Relaxed structures from a DFT study of interstitial Ta at the Frank partial of interstitial type in Si (Fd-3m)

They can include metastable forms and reference structures, such as a clean host or a free molecule. Learned potentials proposed many of the starting structures, and made any amorphous part.

The defect in the dipole's cell (Si624Ta, charge +1), relaxed in r2SCAN:
625
Lattice="20.0514 -20.3168 -0.0005 20.2121 20.3168 -0.0013 0 0 15.3992" pbc="T T T"
Si 25.357 -12.393 0.02
Si 18.65 -9.757 0.017
Si 14.125 -9.15 0.006
Si 20.897 -9.012 0.038
Si 14.138 -6.76 0.044
Si 29.985 6.614 0.007
Si 18.794 9.023 0.038
Si 21.042 9.774 0.015
Si 14.336 12.401 0.019
Si 25.372 -10.051 0.058
Si 27.656 -9.523 0.103
Si 27.652 -7.142 0.118
Si 20.917 -6.663 0.079
Si 29.917 -6.565 0.129
Si 23.195 -5.981 0.1
Si 16.372 -5.893 0.068
Si 23.232 -3.608 0.141
Si 16.382 -3.514 0.118
Si 11.802 -2.802 0.12
Si 18.659 -2.737 0.129
Si 21.024 2.749 0.128
Si 27.869 2.667 0.112
Si 23.299 3.539 0.107
Si 16.448 3.607 0.141
Si 23.309 5.92 0.061
Si 16.49 5.983 0.099
Si 9.775 6.562 0.132
Si 18.768 6.672 0.077
Si 12.039 7.144 0.119
Si 12.037 9.525 0.102
Si 14.321 10.058 0.058
Si 29.938 -4.172 0.171
Si 25.516 -2.911 0.169
Si 18.706 -0.365 0.193
Si 20.98 0.376 0.192
Si 14.162 2.898 0.168
Si 9.757 4.166 0.177
Si 25.492 -0.497 0.286
Si 14.175 0.477 0.28
Si 11.915 -0.288 0.425
Si 27.75 0.218 0.448
Si 31.403 1.33 1.432
Si 8.301 -1.336 1.47
Si 6.014 -1.135 1.595
Si 33.737 -1.12 1.649
Si 33.689 1.141 1.585
Si 19.752 -19.147 1.747
Si 35.848 -1.948 1.735
Si 5.955 1.126 1.653
Si 3.845 1.956 1.736
Si 37.818 1.981 1.728
Si 22.09 18.35 1.729
Si 19.943 19.159 1.747
Si 17.572 -15.994 1.834
Si 6.388 -4.766 1.839
Si 8.505 -3.632 1.84
Si 33.387 4.806 1.813
Si 28.725 7.422 1.85
Si 22.131 16.009 1.833
Si 24.12 -16.061 1.868
Si 19.764 -15.202 1.853
Si 26.442 -13.252 1.944
Si 13.115 -13.193 1.86
Si 19.754 -12.872 1.897
Si 15.286 -12.219 1.886
Si 21.988 -12.145 1.919
Si 15.282 -9.863 1.925
Si 10.846 -9.507 1.896
Si 17.509 -9.012 1.946
Si 10.87 -7.143 1.891
Si 33.332 -4.733 1.896
Si 35.627 -4.248 1.866
Si 31.354 3.605 1.888
Si 6.363 4.74 1.897
Ta 28.82 4.797 1.916
Si 26.669 6.224 1.926
Si 22.187 9.036 1.945
Si 28.901 9.759 1.922
Si 24.414 9.893 1.92
Si 17.704 12.157 1.918
Si 24.43 12.25 1.885
Si 19.939 12.885 1.896
Si 26.615 13.223 1.866
Si 13.252 13.258 1.944
Si 19.937 15.216 1.852
Si 28.739 -10.441 2.031
Si 22.009 -9.81 1.961
Si 24.284 -9.187 1.986
Si 31.001 -7.496 2.04
Si 24.303 -6.825 2.022
Si 17.52 -6.652 1.989
Si 26.584 -6.212 2.047
Si 12.992 -6.002 1.973
Si 19.781 -5.882 2.008
Si 12.973 -3.575 2.036
Si 26.676 3.397 2.047
Si 19.906 5.896 2.006
Si 13.105 6.21 2.048
Si 22.165 6.674 1.986
Si 15.385 6.83 2.022
Si 8.693 7.497 2.042
Si 15.408 9.193 1.985
Si 17.682 9.821 1.961
Si 10.955 10.443 2.031
Si 26.618 -3.807 2.084
Si 19.808 -3.519 2.051
Si 28.902 -3.184 2.135
Si 22.095 -2.794 2.069
Si 15.232 -2.726 2.051
Si 22.109 -0.417 2.128
Si 17.569 0.426 2.126
Si 24.391 2.739 2.065
Si 17.59 2.802 2.069
Si 10.791 3.16 2.136
Si 19.876 3.532 2.051
Si 13.069 3.803 2.084
Si 15.305 -0.333 2.178
Si 24.376 0.334 2.184
Si 28.824 -0.759 2.422
Si 10.878 0.722 2.425
Si 8.828 -0.067 3.333
Si 30.86 0.087 3.311
Si 5.038 -1.927 3.542
Si 34.657 1.941 3.535
Si 32.532 -1.583 3.571
Si 2.883 -1.159 3.644
Si 36.812 1.172 3.641
Si 7.154 1.597 3.573
Si 20.762 -18.343 3.677
Si 36.845 -1.142 3.659
Si 2.848 1.154 3.661
Si 34.536 4.231 3.749
Si 29.96 6.583 3.731
Si 18.931 18.355 3.676
Si 20.836 -16.001 3.774
Si 23.051 -15.262 3.796
Si 16.487 -15.225 3.77
Si 16.435 -12.903 3.811
Si 23.077 -12.949 3.841
Si 18.647 -12.097 3.828
Si 11.965 -10.221 3.814
Si 9.711 -6.525 3.809
Si 5.183 -4.216 3.755
Si 9.73 -4.137 3.791
Si 32.246 -3.872 3.815
Si 7.445 3.882 3.819
Si 30.07 4.009 3.846
Si 32.106 7.726 3.752
Si 21.049 12.114 3.825
Si 27.786 12.637 3.804
Si 23.262 12.922 3.806
Si 16.615 12.96 3.841
Si 23.227 15.244 3.763
Si 16.645 15.274 3.796
Si 18.861 16.013 3.772
Si 25.357 -12.393 3.87
Si 25.372 -10.051 3.909
Si 18.65 -9.757 3.869
Si 14.124 -9.156 3.852
Si 20.898 -9.011 3.89
Si 14.136 -6.764 3.892
Si 20.919 -6.661 3.93
Si 16.37 -5.895 3.918
Si 23.301 5.914 3.92
Si 18.768 6.672 3.93
Si 25.529 6.793 3.899
Si 18.794 9.023 3.889
Si 25.562 9.185 3.853
Si 21.042 9.773 3.869
Si 14.321 10.058 3.909
Si 27.715 10.27 3.854
Si 14.336 12.401 3.87
Si 27.656 -9.523 3.953
Si 27.653 -7.142 3.97
Si 29.918 -6.566 3.982
Si 23.197 -5.978 3.951
Si 29.937 -4.173 4.029
Si 23.235 -3.604 3.992
Si 16.38 -3.516 3.969
Si 25.521 -2.905 4.019
Si 11.802 -2.802 3.972
Si 18.657 -2.739 3.98
Si 18.702 -0.367 4.044
Si 20.976 0.374 4.046
Si 21.014 2.746 3.986
Si 27.874 2.698 3.99
Si 14.163 2.898 4.018
Si 23.282 3.537 3.995
Si 16.448 3.607 3.991
Si 9.757 4.166 4.027
Si 16.49 5.983 3.95
Si 9.775 6.563 3.982
Si 12.04 7.144 3.97
Si 12.037 9.525 3.953
Si 25.501 -0.486 4.135
Si 14.175 0.477 4.131
Si 11.915 -0.289 4.276
Si 27.774 0.226 4.27
Si 8.301 -1.335 5.321
Si 31.386 1.363 5.304
Si 6.014 -1.136 5.446
Si 33.675 1.155 5.437
Si 33.732 -1.108 5.501
Si 5.955 1.126 5.503
Si 19.75 -19.147 5.597
Si 35.843 -1.94 5.584
Si 3.846 1.957 5.586
Si 37.816 1.981 5.578
Si 22.09 18.349 5.579
Si 19.943 19.159 5.596
Si 24.119 -16.06 5.719
Si 17.572 -15.995 5.689
Si 19.764 -15.202 5.706
Si 13.055 -13.19 5.7
Si 19.755 -12.871 5.749
Si 15.25 -12.223 5.728
Si 10.811 -9.574 5.737
Si 10.86 -7.191 5.738
Si 6.386 -4.76 5.693
Si 33.329 -4.728 5.745
Si 35.624 -4.241 5.716
Si 8.504 -3.629 5.692
Si 6.363 4.74 5.747
Si 33.333 4.806 5.679
Si 28.837 7.18 5.704
Si 28.897 9.578 5.739
Si 24.428 12.251 5.736
Si 19.939 12.885 5.746
Si 26.609 13.231 5.724
Si 19.937 15.216 5.702
Si 22.132 16.008 5.683
Si 26.441 -13.251 5.795
Si 21.989 -12.144 5.77
Si 15.274 -9.867 5.775
Si 22.01 -9.809 5.812
Si 24.285 -9.184 5.836
Si 17.503 -9.015 5.797
Si 17.517 -6.654 5.839
Si 12.98 -6.026 5.821
Si 31.226 3.664 5.79
Si 26.715 6.021 5.796
Si 22.164 6.672 5.844
Si 22.189 9.034 5.798
Si 15.408 9.192 5.836
Si 17.683 9.821 5.812
Si 24.416 9.895 5.778
Si 17.705 12.156 5.768
Si 13.251 13.262 5.794
Si 28.74 -10.44 5.882
Si 31.001 -7.496 5.892
Si 24.305 -6.822 5.873
Si 26.586 -6.207 5.898
Si 19.779 -5.882 5.858
Si 26.62 -3.801 5.935
Si 12.967 -3.59 5.886
Si 19.809 -3.519 5.901
Si 22.096 -2.792 5.92
Si 15.227 -2.733 5.901
Si 24.453 2.74 5.908
Si 17.586 2.799 5.921
Si 19.87 3.531 5.906
Si 26.713 3.586 5.869
Si 13.069 3.803 5.934
Si 19.905 5.894 5.86
Si 13.106 6.21 5.898
Si 15.385 6.829 5.873
Si 8.693 7.498 5.892
Si 10.955 10.443 5.882
Si 28.901 -3.168 5.988
Si 22.117 -0.415 5.977
Si 15.301 -0.339 6.029
Si 24.383 0.344 6.031
Si 17.566 0.423 5.977
Si 10.792 3.159 5.986
Si 28.818 -0.734 6.282
Si 10.878 0.722 6.275
Si 8.828 -0.066 7.183
Si 30.862 0.088 7.173
Si 5.038 -1.926 7.394
Si 32.534 -1.58 7.422
Si 7.155 1.597 7.423
Si 34.652 1.945 7.387
Si 20.762 -18.342 7.526
Si 2.883 -1.157 7.494
Si 36.843 -1.14 7.508
Si 2.848 1.156 7.51
Si 36.808 1.174 7.491
Si 18.929 18.357 7.525
Si 20.836 -16 7.626
Si 23.051 -15.262 7.647
Si 16.471 -15.223 7.615
Si 5.182 -4.215 7.609
Si 9.73 -4.149 7.637
Si 34.514 4.235 7.604
Si 29.981 6.564 7.648
Si 32.114 7.725 7.642
Si 27.791 12.605 7.641
Si 23.227 15.243 7.615
Si 16.643 15.276 7.644
Si 18.859 16.014 7.621
Si 16.419 -12.903 7.652
Si 23.077 -12.949 7.692
Si 25.357 -12.392 7.721
Si 18.636 -12.098 7.673
Si 11.953 -10.228 7.668
Si 18.647 -9.758 7.718
Si 14.115 -9.161 7.703
Si 20.896 -9.011 7.739
Si 14.133 -6.769 7.743
Si 9.708 -6.541 7.653
Si 32.245 -3.868 7.665
Si 7.447 3.882 7.668
Si 29.93 4.175 7.682
Si 25.563 6.773 7.725
Si 18.795 9.022 7.74
Si 25.581 9.169 7.695
Si 21.043 9.772 7.72
Si 27.743 10.234 7.665
Si 21.05 12.113 7.675
Si 14.335 12.403 7.719
Si 23.263 12.921 7.659
Si 16.614 12.962 7.689
Si 25.372 -10.05 7.759
Si 27.657 -9.521 7.803
Si 27.653 -7.139 7.82
Si 20.92 -6.66 7.78
Si 29.918 -6.561 7.832
Si 23.199 -5.974 7.8
Si 16.367 -5.897 7.768
Si 23.239 -3.598 7.841
Si 16.38 -3.517 7.819
Si 11.799 -2.809 7.821
Si 18.657 -2.739 7.83
Si 21.026 2.748 7.832
Si 27.877 2.811 7.816
Si 23.303 3.528 7.824
Si 16.446 3.606 7.843
Si 23.325 5.908 7.764
Si 16.49 5.981 7.801
Si 9.776 6.563 7.832
Si 18.768 6.671 7.782
Si 12.039 7.144 7.819
Si 12.037 9.525 7.803
Si 14.32 10.059 7.758
Si 29.936 -4.166 7.879
Si 25.526 -2.892 7.869
Si 18.705 -0.367 7.894
Si 20.98 0.375 7.894
Si 14.161 2.896 7.869
Si 9.758 4.166 7.876
Si 25.513 -0.471 7.981
Si 14.173 0.475 7.981
Si 11.914 -0.292 8.125
Si 27.774 0.293 8.122
Si 8.303 -1.339 9.169
Si 31.388 1.354 9.165
Si 6.016 -1.135 9.295
Si 33.676 1.153 9.291
Si 19.748 -19.145 9.446
Si 35.845 -1.943 9.434
Si 33.735 -1.109 9.352
Si 5.956 1.126 9.353
Si 3.847 1.957 9.436
Si 37.813 1.984 9.427
Si 22.089 18.353 9.427
Si 19.941 19.161 9.445
Si 17.561 -15.992 9.536
Si 6.391 -4.775 9.538
Si 8.505 -3.635 9.539
Si 33.302 4.788 9.536
Si 22.129 16.013 9.53
Si 24.124 -16.061 9.567
Si 19.756 -15.202 9.553
Si 26.442 -13.251 9.644
Si 13.074 -13.204 9.566
Si 19.746 -12.871 9.596
Si 15.258 -12.229 9.586
Si 21.983 -12.144 9.618
Si 15.27 -9.872 9.625
Si 10.806 -9.571 9.592
Si 17.499 -9.017 9.646
Si 10.856 -7.192 9.588
Si 33.329 -4.728 9.594
Si 35.624 -4.243 9.566
Si 31.186 3.647 9.557
Si 6.366 4.74 9.596
Si 28.828 7.212 9.587
Si 22.195 9.029 9.645
Si 28.886 9.591 9.596
Si 24.426 9.88 9.621
Si 17.704 12.157 9.616
Si 24.434 12.239 9.583
Si 19.938 12.887 9.595
Si 26.619 13.213 9.564
Si 13.251 13.262 9.643
Si 19.936 15.218 9.55
Si 28.74 -10.44 9.731
Si 22.009 -9.81 9.661
Si 24.284 -9.184 9.685
Si 31.001 -7.495 9.741
Si 24.305 -6.821 9.722
Si 17.516 -6.656 9.688
Si 26.586 -6.205 9.747
Si 12.977 -6.028 9.671
Si 19.779 -5.883 9.708
Si 12.966 -3.592 9.735
Si 26.716 3.602 9.735
Si 19.915 5.893 9.707
Si 26.712 6.04 9.661
Si 13.105 6.209 9.748
Si 22.179 6.667 9.687
Si 15.384 6.829 9.721
Si 8.694 7.498 9.741
Si 15.407 9.192 9.685
Si 17.682 9.822 9.66
Si 10.955 10.444 9.731
Si 26.62 -3.798 9.783
Si 19.809 -3.519 9.75
Si 28.898 -3.156 9.835
Si 22.097 -2.791 9.769
Si 15.226 -2.734 9.751
Si 22.12 -0.414 9.825
Si 17.567 0.423 9.826
Si 24.458 2.743 9.754
Si 17.59 2.799 9.77
Si 10.791 3.159 9.836
Si 19.878 3.53 9.752
Si 13.068 3.802 9.784
Si 15.302 -0.339 9.878
Si 24.385 0.347 9.879
Si 28.81 -0.716 10.123
Si 10.878 0.721 10.124
Si 8.828 -0.067 11.031
Si 30.86 0.078 11.022
Si 5.04 -1.929 11.24
Si 34.656 1.944 11.238
Si 32.535 -1.585 11.272
Si 2.884 -1.16 11.343
Si 36.811 1.173 11.341
Si 7.155 1.597 11.273
Si 20.763 -18.343 11.375
Si 36.845 -1.14 11.357
Si 2.849 1.154 11.359
Si 18.931 18.356 11.374
Si 20.84 -16.001 11.468
Si 23.054 -15.262 11.492
Si 16.465 -15.224 11.467
Si 16.419 -12.903 11.512
Si 23.078 -12.948 11.538
Si 18.636 -12.098 11.527
Si 11.954 -10.229 11.518
Si 9.708 -6.538 11.503
Si 5.185 -4.219 11.452
Si 9.729 -4.147 11.487
Si 32.245 -3.872 11.516
Si 7.446 3.882 11.518
Si 29.942 4.166 11.49
Si 34.507 4.234 11.451
Si 29.984 6.556 11.504
Si 32.115 7.723 11.496
Si 27.742 10.241 11.525
Si 21.05 12.114 11.522
Si 27.79 12.609 11.498
Si 23.261 12.927 11.497
Si 16.614 12.961 11.539
Si 23.226 15.246 11.458
Si 16.644 15.274 11.493
Si 18.86 16.014 11.471
Si 25.357 -12.392 11.568
Si 25.372 -10.05 11.608
Si 18.646 -9.758 11.568
Si 14.115 -9.161 11.553
Si 20.896 -9.011 11.588
Si 14.133 -6.769 11.592
Si 20.92 -6.66 11.629
Si 23.199 -5.974 11.65
Si 16.367 -5.897 11.617
Si 23.328 5.909 11.618
Si 16.491 5.982 11.648
Si 18.769 6.672 11.626
Si 25.566 6.777 11.589
Si 18.796 9.022 11.587
Si 25.582 9.173 11.553
Si 21.044 9.773 11.564
Si 14.32 10.058 11.607
Si 14.336 12.401 11.567
Si 27.657 -9.521 11.652
Si 27.653 -7.14 11.668
Si 29.917 -6.56 11.679
Si 29.935 -4.164 11.723
Si 23.239 -3.599 11.69
Si 16.38 -3.517 11.668
Si 25.526 -2.893 11.718
Si 11.799 -2.808 11.67
Si 18.657 -2.738 11.679
Si 18.706 -0.366 11.743
Si 20.981 0.376 11.743
Si 21.031 2.748 11.681
Si 27.882 2.813 11.675
Si 14.162 2.897 11.718
Si 23.309 3.528 11.673
Si 16.447 3.606 11.69
Si 9.757 4.166 11.726
Si 9.775 6.563 11.681
Si 12.039 7.144 11.669
Si 12.037 9.525 11.652
Si 25.513 -0.471 11.83
Si 14.174 0.475 11.83
Si 11.914 -0.292 11.975
Si 27.772 0.294 11.975
Si 8.301 -1.335 13.018
Si 31.394 1.335 13.015
Si 6.014 -1.136 13.144
Si 33.683 1.148 13.14
Si 33.739 -1.115 13.2
Si 5.954 1.126 13.202
Si 19.753 -19.148 13.295
Si 35.849 -1.945 13.282
Si 3.845 1.957 13.285
Si 37.82 1.98 13.275
Si 22.091 18.349 13.277
Si 19.944 19.158 13.295
Si 24.12 -16.061 13.417
Si 17.579 -15.995 13.374
Si 19.769 -15.202 13.396
Si 13.056 -13.194 13.431
Si 19.756 -12.871 13.443
Si 15.251 -12.225 13.443
Si 10.812 -9.57 13.445
Si 10.859 -7.19 13.437
Si 6.389 -4.764 13.389
Si 33.331 -4.734 13.442
Si 35.626 -4.245 13.415
Si 8.505 -3.63 13.387
Si 31.213 3.641 13.357
Si 6.363 4.74 13.446
Si 33.319 4.799 13.397
Si 28.898 9.579 13.448
Si 24.426 12.262 13.426
Si 19.939 12.885 13.443
Si 26.614 13.226 13.411
Si 19.937 15.216 13.4
Si 22.132 16.008 13.38
Si 26.441 -13.251 13.493
Si 21.99 -12.144 13.466
Si 15.272 -9.867 13.476
Si 22.01 -9.809 13.509
Si 24.285 -9.185 13.534
Si 17.502 -9.016 13.496
Si 17.517 -6.654 13.537
Si 12.98 -6.025 13.521
Si 26.72 6.027 13.521
Si 22.167 6.674 13.53
Si 28.841 7.186 13.457
Si 22.191 9.037 13.493
Si 15.408 9.193 13.534
Si 17.683 9.821 13.509
Si 24.414 9.911 13.457
Si 17.705 12.156 13.466
Si 13.252 13.257 13.491
Si 28.739 -10.441 13.58
Si 31.001 -7.495 13.588
Si 24.305 -6.823 13.571
Si 26.585 -6.208 13.596
Si 19.779 -5.883 13.557
Si 26.619 -3.802 13.632
Si 12.967 -3.589 13.584
Si 19.809 -3.519 13.599
Si 22.096 -2.792 13.618
Si 15.227 -2.733 13.6
Si 24.465 2.738 13.605
Si 17.59 2.8 13.618
Si 19.876 3.532 13.598
Si 26.727 3.586 13.605
Si 13.069 3.803 13.633
Si 19.908 5.896 13.554
Si 13.106 6.21 13.597
Si 15.385 6.829 13.57
Si 8.693 7.497 13.591
Si 10.954 10.443 13.58
Si 28.899 -3.165 13.682
Si 22.119 -0.415 13.675
Si 15.302 -0.338 13.727
Si 24.386 0.341 13.73
Si 17.568 0.424 13.674
Si 10.791 3.159 13.686
Si 28.807 -0.731 13.971
Si 10.878 0.722 13.974
Si 8.828 -0.067 14.882
Si 30.859 0.054 14.866
Si 5.038 -1.927 15.091
Si 32.539 -1.598 15.116
Si 7.154 1.597 15.122
Si 34.665 1.938 15.085
Si 20.763 -18.343 15.226
Si 2.883 -1.159 15.193
Si 36.846 -1.145 15.208
Si 2.848 1.154 15.21
Si 36.818 1.168 15.189
Si 18.933 18.354 15.225
Si 20.836 -16.001 15.321
Si 23.051 -15.263 15.345
Si 16.5 -15.222 15.303
Si 9.713 -6.527 15.349
Si 5.183 -4.216 15.304
Si 9.731 -4.138 15.336
Si 30.024 4.082 15.333
Si 34.555 4.229 15.282
Si 27.793 12.628 15.343
Si 23.226 15.244 15.313
Si 16.645 15.273 15.343
Si 18.861 16.012 15.321
Si 16.437 -12.901 15.352
Si 23.078 -12.949 15.39
Si 18.648 -12.096 15.372
Si 11.964 -10.209 15.373
Si 32.249 -3.882 15.364
Si 7.446 3.882 15.368
Si 25.524 6.833 15.384
Si 32.117 7.746 15.379
Si 25.561 9.209 15.385
Si 27.735 10.256 15.355
Si 21.05 12.114 15.373
Si 23.262 12.923 15.354
Si 16.615 12.959 15.388
